Relaxed structures: P63/mmc Cr2AlC(0001) on I-42m Cu2CdGeTe4(110)

15 cells of Cr2AlC(0001) on 2 of Cu2CdGeTe4(110), with [4-510] along [1-11]; the film is strained by +1.7% and −1.4% in the plane and −0.3% along its normal. The learned potential PET-MAD placed the film on the substrate, for up to three pairs of terminations. DFT then relaxed up to 6 Å on each side of the interface, with the rest of the substrate held and the rest of the film rigid, and the same atoms of each slab alone.

The strained slab of P63/mmc Cr2AlC(0001) alone (30 Al, 30 C and 60 Cr atoms), relaxed in r2SCAN+rVV10:
120
Lattice="7.3862 0 0 2.8641 14.0633 0 0 0 24" pbc="T T F"
Cr 0.074 0.259 6.739
Cr 2.727 1.197 6.739
Cr 5.381 2.134 6.739
Cr 0.647 3.072 6.739
Cr 3.3 4.01 6.739
Cr 5.953 4.947 6.739
Cr 1.22 5.885 6.739
Cr 3.873 6.822 6.739
Cr 6.527 7.76 6.739
Cr 1.792 8.697 6.739
Cr 4.446 9.635 6.739
Cr 7.099 10.572 6.739
Cr 2.365 11.51 6.739
Cr 5.019 12.448 6.739
Cr 7.672 13.385 6.739
C 4.312 0.884 7.741
C 6.965 1.822 7.742
C 2.231 2.759 7.742
C 4.885 3.697 7.741
C 7.537 4.634 7.741
C 2.804 5.572 7.742
C 5.457 6.51 7.741
C 8.11 7.447 7.742
C 3.377 8.385 7.741
C 6.03 9.322 7.741
C 8.683 10.26 7.742
C 3.95 11.197 7.741
C 6.603 12.135 7.742
C 9.256 13.072 7.742
C 4.523 14.01 7.741
Cr 5.893 0.569 8.83
Cr 1.16 1.506 8.83
Cr 3.813 2.443 8.83
Cr 6.466 3.381 8.83
Cr 1.732 4.319 8.83
Cr 4.386 5.256 8.83
Cr 7.038 6.194 8.83
Cr 2.305 7.131 8.83
Cr 4.958 8.069 8.83
Cr 7.611 9.007 8.83
Cr 2.878 9.944 8.83
Cr 5.531 10.881 8.83
Cr 8.184 11.819 8.831
Cr 3.451 12.756 8.83
Cr 6.104 13.694 8.83
Al 0.102 0.259 10.916
Al 2.756 1.197 10.916
Al 5.408 2.135 10.916
Al 0.675 3.072 10.916
Al 3.328 4.01 10.916
Al 5.981 4.947 10.917
Al 1.248 5.885 10.916
Al 3.901 6.822 10.916
Al 6.554 7.76 10.916
Al 1.821 8.698 10.916
Al 4.474 9.635 10.916
Al 7.127 10.572 10.917
Al 2.394 11.51 10.916
Al 5.047 12.448 10.916
Al 7.7 13.385 10.917
Cr 5.893 0.569 12.997
Cr 1.16 1.506 12.997
Cr 3.813 2.444 12.997
Cr 6.466 3.381 12.997
Cr 1.733 4.319 12.997
Cr 4.386 5.257 12.997
Cr 7.039 6.194 12.997
Cr 2.305 7.132 12.997
Cr 4.958 8.069 12.997
Cr 7.612 9.007 12.997
Cr 2.878 9.944 12.997
Cr 5.531 10.882 12.997
Cr 8.184 11.82 12.997
Cr 3.451 12.757 12.997
Cr 6.104 13.695 12.997
C 4.31 0.88 14.077
C 6.963 1.818 14.077
C 2.229 2.756 14.077
C 4.882 3.693 14.077
C 7.535 4.631 14.077
C 2.802 5.568 14.077
C 5.455 6.506 14.077
C 8.108 7.443 14.077
C 3.375 8.381 14.077
C 6.028 9.318 14.077
C 8.681 10.256 14.077
C 3.948 11.194 14.077
C 6.601 12.131 14.077
C 9.254 13.069 14.077
C 4.521 14.006 14.077
Cr 0.073 0.256 15.133
Cr 2.726 1.194 15.133
Cr 5.379 2.131 15.133
Cr 0.646 3.069 15.133
Cr 3.299 4.007 15.133
Cr 5.952 4.944 15.133
Cr 1.219 5.882 15.133
Cr 3.872 6.819 15.133
Cr 6.525 7.757 15.133
Cr 1.791 8.694 15.133
Cr 4.444 9.632 15.133
Cr 7.097 10.57 15.133
Cr 2.364 11.507 15.133
Cr 5.017 12.445 15.133
Cr 7.67 13.382 15.133
Al 5.875 0.568 17.302
Al 1.142 1.506 17.302
Al 3.795 2.443 17.302
Al 6.448 3.381 17.302
Al 1.715 4.318 17.302
Al 4.368 5.256 17.302
Al 7.021 6.193 17.302
Al 2.288 7.131 17.302
Al 4.941 8.069 17.302
Al 7.593 9.006 17.302
Al 2.86 9.944 17.302
Al 5.513 10.881 17.302
Al 8.166 11.819 17.302
Al 3.433 12.756 17.302
Al 6.086 13.694 17.302
